Relaxed structures: P63mc InN(11-20) on Pa-3 RuSe2(100)

1 cell of InN(11-20) on 1 of RuSe2(100), with [1-100] along [010]; the film is strained by +4.1% and −2.9% in the plane and +0.0% along its normal. The learned potential PET-MAD placed the film on the substrate, for up to three pairs of terminations. DFT then relaxed up to 6 Å on each side of the interface, with the rest of the substrate held and the rest of the film rigid, and the same atoms of each slab alone.

The interface (26 In, 26 N, 16 Ru and 32 Se atoms), relaxed in r2SCAN+rVV10:
100
Lattice="5.9569 0 0 0 5.9569 0 0 0 60.48" pbc="T T F"
Se 5.226 0.703 7.694
Se 3.707 3.687 7.692
Ru 5.888 2.888 8.514
Ru 3.046 5.866 8.516
Se 2.259 2.216 9.024
Se 0.719 5.192 9.025
Se 5.238 2.257 10.66
Se 3.7 5.235 10.661
Ru 0.002 0.006 11.355
Ru 2.982 2.984 11.354
Se 2.253 0.734 12.072
Se 0.727 3.71 12.071
Se 5.243 0.714 13.625
Se 3.692 3.692 13.625
Ru 2.978 0 14.339
Ru 0 2.978 14.339
Se 2.264 2.264 15.053
Se 0.714 5.243 15.053
Se 5.243 2.264 16.604
Se 3.692 5.243 16.604
Ru 0 0 17.318
Ru 2.978 2.978 17.318
Se 2.264 0.714 18.032
Se 0.714 3.692 18.032
Se 5.243 0.714 19.582
Se 3.692 3.692 19.582
Ru 2.978 0 20.296
Ru 0 2.978 20.296
Se 2.264 2.264 21.01
Se 0.714 5.243 21.01
Se 5.243 2.264 22.561
Se 3.692 5.243 22.561
Ru 0 0 23.275
Ru 2.978 2.978 23.275
Se 2.264 0.714 23.988
Se 0.714 3.692 23.988
Se 5.242 0.713 25.529
Se 3.693 3.691 25.529
Ru 5.953 2.973 26.245
Ru 2.983 5.952 26.244
Se 2.277 2.272 26.968
Se 0.702 5.25 26.968
Se 5.23 2.218 28.512
Se 3.707 5.197 28.512
Ru 2.969 2.924 29.232
Ru 0.01 5.902 29.233
Se 2.222 0.719 29.846
Se 0.757 3.697 29.846
N 5.486 0.333 31.456
N 3.45 3.311 31.456
In 5.362 2.433 31.743
In 3.574 5.412 31.743
In 2.469 2.515 33.252
In 0.511 5.493 33.251
N 2.503 0.331 33.383
N 0.477 3.309 33.383
N 5.49 0.312 35.051
In 5.457 2.504 35.122
N 3.446 3.29 35.052
In 3.479 5.482 35.121
N 2.5 0.33 36.852
In 2.492 2.528 36.853
N 0.482 3.309 36.852
In 0.486 5.507 36.851
N 5.478 0.33 38.622
In 5.47 2.528 38.623
N 3.46 3.309 38.623
In 3.464 5.507 38.622
N 2.5 0.33 40.392
In 2.492 2.528 40.393
N 0.482 3.309 40.393
In 0.486 5.507 40.392
N 5.478 0.33 42.162
In 5.47 2.528 42.163
N 3.46 3.309 42.163
In 3.464 5.507 42.162
N 2.5 0.33 43.933
In 2.492 2.528 43.933
N 0.482 3.309 43.933
In 0.486 5.507 43.932
N 5.478 0.33 45.703
In 5.47 2.528 45.703
N 3.46 3.309 45.703
In 3.464 5.507 45.702
N 2.5 0.33 47.473
In 2.492 2.528 47.473
N 0.482 3.309 47.473
In 0.486 5.507 47.472
In 5.46 2.518 49.214
In 3.478 5.497 49.212
N 5.491 0.322 49.251
N 3.448 3.3 49.252
N 2.515 0.33 51.012
In 2.46 2.524 51.046
N 0.468 3.309 51.013
In 0.524 5.503 51.044
In 3.681 5.348 52.548
In 5.261 2.369 52.552
N 5.514 0.34 52.785
N 3.427 3.318 52.789

The strained slab of P63mc InN(11-20) alone (26 In and 26 N atoms), relaxed in r2SCAN+rVV10:
52
Lattice="5.9569 0 0 0 5.9569 0 0 0 34.56" pbc="T T F"
N 5.506 0.323 6.655
N 3.43 3.302 6.655
In 5.273 2.362 6.877
In 3.664 5.341 6.876
N 2.509 0.329 8.43
In 2.463 2.518 8.399
N 0.471 3.308 8.431
In 0.517 5.496 8.398
N 5.49 0.322 10.198
In 5.46 2.516 10.221
N 3.447 3.3 10.199
In 3.477 5.494 10.22
N 2.5 0.329 11.969
In 2.493 2.527 11.97
N 0.483 3.308 11.97
In 0.487 5.506 11.969
N 5.479 0.329 13.739
In 5.471 2.527 13.74
N 3.461 3.308 13.74
In 3.465 5.506 13.739
N 2.5 0.329 15.509
In 2.493 2.527 15.51
N 0.483 3.308 15.51
In 0.487 5.506 15.509
N 5.479 0.329 17.279
In 5.471 2.527 17.28
N 3.461 3.308 17.28
In 3.465 5.506 17.279
N 2.5 0.329 19.05
In 0.487 5.506 19.049
In 2.493 2.527 19.05
N 0.483 3.308 19.05
N 5.479 0.329 20.82
In 5.471 2.527 20.82
N 3.461 3.308 20.82
In 3.465 5.506 20.819
N 2.5 0.329 22.59
In 2.493 2.527 22.591
N 0.483 3.308 22.59
In 0.487 5.506 22.589
In 5.46 2.518 24.331
In 3.479 5.496 24.329
N 5.492 0.321 24.368
N 3.448 3.3 24.369
N 2.516 0.329 26.129
N 0.469 3.308 26.13
In 2.46 2.523 26.163
In 0.524 5.502 26.161
In 5.262 2.368 27.669
In 3.682 5.347 27.666
N 5.515 0.339 27.902
N 3.427 3.317 27.906
